Relaxed crystal structures

TlPb7Te8 (Fm-3m), relaxed in r2SCAN+rVV10:
{"group": "Fm-3m", "cell": {"a": 12.946}, "sites": [["Tl", "4a", 0, 0, 0], ["Pb", "4b", 0.5, 0.5, 0.5], ["Pb", "24d", 0, 0.25, 0.25], ["Te", "24e", 0.252, 0, 0], ["Te", "8c", 0.25, 0.25, 0.25]]}

Pb7InTe8 (Fm-3m), relaxed in r2SCAN+rVV10:
{"group": "Fm-3m", "cell": {"a": 12.911}, "sites": [["In", "4a", 0, 0, 0], ["Pb", "4b", 0.5, 0.5, 0.5], ["Pb", "24d", 0, 0.25, 0.25], ["Te", "24e", 0.246, 0, 0], ["Te", "8c", 0.25, 0.25, 0.25]]}

Pb31BiTe32 (Pm-3m), relaxed in r2SCAN+rVV10:
{"group": "Pm-3m", "cell": {"a": 12.977}, "sites": [["Bi", "1a", 0, 0, 0], ["Pb", "1b", 0.5, 0.5, 0.5], ["Pb", "3c", 0, 0.5, 0.5], ["Pb", "3d", 0.5, 0, 0], ["Pb", "12i", 0, 0.2507, 0.2507], ["Pb", "12j", 0.5, 0.2502, 0.2502], ["Te", "6e", 0.2478, 0, 0], ["Te", "6f", 0.2501, 0.5, 0.5], ["Te", "12h", 0.2501, 0.5, 0], ["Te", "8g", 0.2499, 0.2499, 0.2499]]}

Y4PbSb3 (I4/mmm), relaxed in r2SCAN+rVV10:
{"group": "I4/mmm", "cell": {"a": 6.196, "c": 12.412}, "sites": [["Pb", "2a", 0, 0, 0], ["Y", "4c", 0, 0.5, 0], ["Y", "4e", 0, 0, 0.2524], ["Sb", "2b", 0, 0, 0.5], ["Sb", "4d", 0, 0.5, 0.25]]}

Pb7BiTe8 (Fm-3m), no spin, relaxed in r2SCAN+rVV10:
{"group": "Fm-3m", "cell": {"a": 12.967}, "sites": [["Bi", "4a", 0, 0, 0], ["Pb", "4b", 0.5, 0.5, 0.5], ["Pb", "24d", 0, 0.25, 0.25], ["Te", "24e", 0.2476, 0, 0], ["Te", "8c", 0.25, 0.25, 0.25]]}

Pb7Bi3Te8 (P-3m1), relaxed in r2SCAN:
{"group": "P-3m1", "cell": {"a": 4.664, "c": 33.168}, "sites": [["Bi", "1a", 0, 0, 0], ["Bi", "2d", "1/3", "2/3", 0.0527], ["Te", "2d", "1/3", "2/3", 0.8927], ["Pb", "2c", 0, 0, 0.1633], ["Te", "2d", "1/3", "2/3", 0.2186], ["Pb", "2d", "1/3", "2/3", 0.7249], ["Te", "2c", 0, 0, 0.3311], ["Pb", "2d", "1/3", "2/3", 0.3875], ["Te", "2d", "1/3", "2/3", 0.5563], ["Pb", "1b", 0, 0, 0.5]]}

YBiTe (P4/nmm), relaxed in r2SCAN:
{"group": "P4/nmm", "origin": 2, "cell": {"a": 4.38, "c": 9.386}, "sites": [["Bi", "2a", 0.75, 0.25, 0], ["Y", "2c", 0.25, 0.25, 0.2852], ["Te", "2c", 0.25, 0.25, 0.6247]]}

Y8Bi7Te9 (P-4m2), relaxed in r2SCAN:
{"group": "P-4m2", "cell": {"a": 8.774, "c": 9.326}, "sites": [["Te", "1a", 0, 0, 0], ["Bi", "1b", 0.5, 0.5, 0], ["Bi", "2g", 0, 0.5, -0.0001], ["Bi", "4h", 0.2508, 0.2508, 0], ["Y", "4j", 0.2503, 0, 0.2834], ["Y", "4k", 0.25, 0.5, 0.2842], ["Te", "4j", 0.2491, 0, 0.6254], ["Te", "4k", 0.2496, 0.5, 0.6247]]}

Y16Bi15Te17 (P-42m), relaxed in r2SCAN+rVV10:
{"group": "P-42m", "cell": {"a": 12.346, "c": 9.286}, "sites": [["Te", "1a", 0, 0, 0], ["Bi", "1d", 0.5, 0.5, 0], ["Bi", "2e", 0.5, 0, 0], ["Bi", "4i", 0.2506, 0, 0], ["Bi", "4l", 0.2498, 0.5, 0], ["Bi", "4n", 0.2497, 0.2497, -0.0001], ["Y", "4n", 0.1249, 0.1249, 0.2834], ["Y", "4n", 0.3749, 0.3749, 0.2841], ["Y", "8o", 0.1252, 0.6247, 0.2842], ["Te", "4n", 0.1246, 0.1246, 0.6256], ["Te", "4n", 0.375, 0.375, 0.6252], ["Te", "8o", 0.1249, 0.6254, 0.6251]]}

Y8Bi7Te9 (P-4m2), relaxed in r2SCAN+rVV10:
{"group": "P-4m2", "cell": {"a": 8.733, "c": 9.268}, "sites": [["Te", "1a", 0, 0, 0], ["Bi", "1b", 0.5, 0.5, 0], ["Bi", "2g", 0, 0.5, 0.0001], ["Bi", "4h", 0.2508, 0.2508, 0], ["Y", "4j", 0.2502, 0, 0.2827], ["Y", "4k", 0.25, 0.5, 0.2837], ["Te", "4j", 0.2491, 0, 0.6256], ["Te", "4k", 0.2495, 0.5, 0.625]]}

Y8Bi7Te9 (Cmm2), relaxed in r2SCAN+rVV10:
{"group": "Cmm2", "cell": {"a": 17.481, "b": 8.729, "c": 9.262}, "sites": [["Te", "2a", 0, 0, 0], ["Bi", "2b", 0, 0.5, 0.0007], ["Bi", "4d", 0.2507, 0, 0], ["Bi", "8f", 0.1255, 0.251, 0.0006], ["Y", "4d", 0.1252, 0, 0.2828], ["Y", "4d", 0.375, 0, 0.2845], ["Y", "4e", 0, 0.25, 0.7178], ["Y", "4c", 0.25, 0.25, 0.7165], ["Te", "4d", 0.1247, 0, 0.6257], ["Te", "4d", 0.3754, 0, 0.6257], ["Te", "4e", 0, 0.249, 0.3749], ["Te", "4c", 0.25, 0.25, 0.3753]]}

Y8Bi7Te9 (Pmm2), relaxed in r2SCAN+rVV10:
{"group": "Pmm2", "cell": {"a": 17.462, "b": 4.366, "c": 9.271}, "sites": [["Te", "1a", 0, 0, 0], ["Bi", "1c", 0.5, 0, -0.0013], ["Bi", "2e", 0.2498, 0, -0.0011], ["Bi", "2f", 0.1264, 0.5, -0.001], ["Bi", "2f", 0.3755, 0.5, -0.0009], ["Y", "2e", 0.1252, 0, 0.2819], ["Y", "2e", 0.3751, 0, 0.2826], ["Y", "1b", 0, 0.5, 0.7186], ["Y", "1d", 0.5, 0.5, 0.7148], ["Y", "2f", 0.2505, 0.5, 0.7152], ["Te", "2e", 0.124, 0, 0.6249], ["Te", "2e", 0.3748, 0, 0.6235], ["Te", "1b", 0, 0.5, 0.3737], ["Te", "1d", 0.5, 0.5, 0.3739], ["Te", "2f", 0.2493, 0.5, 0.3741]]}
